Relaxed structures: Ag3Te2

Films of Ag3Te2 with (001) faces were cut to different thicknesses. Each has the bulk's composition, and bare surfaces. The in-plane lattice was held at the bulk's, and all atoms relaxed.

Ag3Te2 (P-421m), relaxed in r2SCAN:
{"group": "P-42_1m", "cell": {"a": 7.126, "c": 5.171}, "sites": [["Ag", "2a", 0, 0, 0], ["Ag", "4e", 0.1464, 0.6464, 0.7752], ["Te", "4e", 0.2395, 0.2605, 0.7226]]}

The (001) surface of Ag3Te2 (P-421m), 5.1 Å film, relaxed in r2SCAN:
10
Lattice="7.1256 0 0 0 7.1256 0 0 0 15.8812" pbc="T T F"
Te 1.436 2.127 6.215
Te 5.69 4.998 6.215
Ag 6.101 2.538 7.442
Ag 1.024 4.587 7.442
Ag 0 0 7.941
Ag 3.563 3.563 7.941
Ag 2.538 1.024 8.439
Ag 4.587 6.101 8.439
Te 4.998 1.436 9.667
Te 2.127 5.69 9.667

The (001) surface of Ag3Te2 (P-421m), 5.1 Å film, relaxed in PBEsol:
10
Lattice="6.9886 0 0 0 6.9886 0 0 0 15.8812" pbc="T T F"
Te 1.416 2.078 6.22
Te 5.572 4.911 6.22
Ag 5.978 2.484 7.429
Ag 1.011 4.505 7.429
Ag 0 0 7.941
Ag 3.494 3.494 7.941
Ag 2.484 1.011 8.452
Ag 4.505 5.978 8.452
Te 4.911 1.416 9.661
Te 2.078 5.572 9.661

The (001) surface of Ag3Te2 (P-421m), 10.2 Å film, relaxed in r2SCAN:
20
Lattice="7.1256 0 0 0 7.1256 0 0 0 20.9983" pbc="T T F"
Te 1.672 1.891 6.368
Te 5.454 5.235 6.368
Ag 6.154 2.591 7.122
Ag 0.972 4.535 7.122
Ag 0 0 7.831
Ag 3.563 3.563 7.831
Ag 2.403 1.159 8.974
Ag 4.722 5.966 8.974
Te 5.139 1.576 9.474
Te 1.987 5.55 9.474
Te 1.576 1.987 11.524
Te 5.55 5.139 11.524
Ag 5.966 2.403 12.025
Ag 1.159 4.722 12.025
Ag 0 0 13.168
Ag 3.563 3.563 13.168
Ag 2.591 0.972 13.876
Ag 4.535 6.154 13.876
Te 5.235 1.672 14.63
Te 1.891 5.454 14.63

The (001) surface of Ag3Te2 (P-421m), 15.4 Å film, relaxed in r2SCAN:
30
Lattice="7.1256 0 0 0 7.1256 0 0 0 26.1154" pbc="T T F"
Te 1.681 1.882 6.353
Te 5.444 5.244 6.353
Ag 6.155 2.592 7.074
Ag 0.97 4.533 7.074
Ag 0 0 7.826
Ag 3.563 3.563 7.826
Ag 2.413 1.15 8.961
Ag 4.713 5.976 8.961
Te 5.156 1.593 9.439
Te 1.97 5.533 9.439
Te 1.702 1.861 11.613
Te 5.424 5.264 11.613
Ag 6.089 2.526 11.91
Ag 1.036 4.599 11.91
Ag 0 0 13.058
Ag 3.563 3.563 13.058
Ag 2.526 1.036 14.206
Ag 4.599 6.089 14.206
Te 5.264 1.702 14.502
Te 1.861 5.424 14.502
Te 1.593 1.97 16.677
Te 5.533 5.156 16.677
Ag 5.976 2.413 17.154
Ag 1.15 4.713 17.154
Ag 0 0 18.29
Ag 3.563 3.563 18.29
Ag 2.592 0.97 19.041
Ag 4.533 6.155 19.041
Te 5.244 1.681 19.763
Te 1.882 5.444 19.763

The (001) surface of Ag3Te2 (P-421m), 15.4 Å film, relaxed in PBEsol:
30
Lattice="6.9886 0 0 0 6.9886 0 0 0 26.1154" pbc="T T F"
Te 1.659 1.835 6.412
Te 5.33 5.153 6.412
Ag 6.026 2.532 7.113
Ag 0.962 4.457 7.113
Ag 0 0 7.896
Ag 3.494 3.494 7.896
Ag 2.39 1.105 8.994
Ag 4.599 5.884 8.994
Te 5.078 1.584 9.5
Te 1.91 5.405 9.5
Te 1.679 1.815 11.597
Te 5.31 5.173 11.597
Ag 5.97 2.476 11.952
Ag 1.019 4.513 11.952
Ag 0 0 13.058
Ag 3.494 3.494 13.058
Ag 2.476 1.019 14.164
Ag 4.513 5.97 14.164
Te 5.173 1.679 14.518
Te 1.815 5.31 14.518
Te 1.584 1.91 16.616
Te 5.405 5.078 16.616
Ag 5.884 2.39 17.121
Ag 1.105 4.599 17.121
Ag 0 0 18.219
Ag 3.494 3.494 18.219
Ag 2.532 0.962 19.002
Ag 4.457 6.026 19.002
Te 5.153 1.659 19.703
Te 1.835 5.33 19.703

The (001) surface of Ag3Te2 (P-421m), 20.5 Å film, relaxed in r2SCAN:
40
Lattice="7.1256 0 0 0 7.1256 0 0 0 31.2325" pbc="T T F"
Te 1.681 1.882 6.331
Te 5.445 5.244 6.331
Ag 6.155 2.592 7.051
Ag 0.971 4.534 7.051
Ag 0 0 7.798
Ag 3.563 3.563 7.798
Ag 2.407 1.156 8.944
Ag 4.719 5.97 8.944
Te 5.152 1.59 9.411
Te 1.973 5.536 9.411
Te 1.698 1.865 11.59
Te 5.428 5.26 11.59
Ag 6.084 2.521 11.876
Ag 1.042 4.605 11.876
Ag 0 0 13.052
Ag 3.563 3.563 13.052
Ag 2.525 1.038 14.18
Ag 4.6 6.088 14.18
Te 5.271 1.708 14.472
Te 1.855 5.418 14.472
Te 1.708 1.855 16.761
Te 5.418 5.271 16.761
Ag 6.088 2.525 17.053
Ag 1.038 4.6 17.053
Ag 0 0 18.181
Ag 3.563 3.563 18.181
Ag 2.521 1.042 19.357
Ag 4.605 6.084 19.357
Te 5.26 1.698 19.643
Te 1.865 5.428 19.643
Te 1.59 1.973 21.821
Te 5.536 5.152 21.821
Ag 5.97 2.407 22.288
Ag 1.156 4.719 22.288
Ag 0 0 23.434
Ag 3.563 3.563 23.434
Ag 2.592 0.971 24.182
Ag 4.534 6.155 24.182
Te 5.244 1.681 24.902
Te 1.882 5.445 24.902

The (001) surface of Ag3Te2 (P-421m), 20.5 Å film, relaxed in PBEsol:
40
Lattice="6.9886 0 0 0 6.9886 0 0 0 31.2325" pbc="T T F"
Te 1.661 1.834 6.42
Te 5.328 5.155 6.42
Ag 6.027 2.533 7.119
Ag 0.961 4.456 7.119
Ag 0 0 7.899
Ag 3.494 3.494 7.899
Ag 2.386 1.108 9.002
Ag 4.602 5.881 9.002
Te 5.075 1.581 9.501
Te 1.914 5.408 9.501
Te 1.676 1.819 11.605
Te 5.313 5.17 11.605
Ag 5.967 2.472 11.947
Ag 1.022 4.516 11.947
Ag 0 0 13.075
Ag 3.494 3.494 13.075
Ag 2.473 1.021 14.174
Ag 4.516 5.967 14.174
Te 5.175 1.68 14.514
Te 1.814 5.308 14.514
Te 1.68 1.814 16.718
Te 5.308 5.175 16.718
Ag 5.967 2.473 17.059
Ag 1.021 4.516 17.059
Ag 0 0 18.157
Ag 3.494 3.494 18.157
Ag 2.472 1.022 19.286
Ag 4.516 5.967 19.286
Te 5.17 1.676 19.628
Te 1.819 5.313 19.628
Te 1.581 1.914 21.732
Te 5.408 5.075 21.732
Ag 5.881 2.386 22.231
Ag 1.108 4.602 22.231
Ag 0 0 23.334
Ag 3.494 3.494 23.334
Ag 2.533 0.961 24.113
Ag 4.456 6.027 24.113
Te 5.155 1.661 24.812
Te 1.834 5.328 24.812
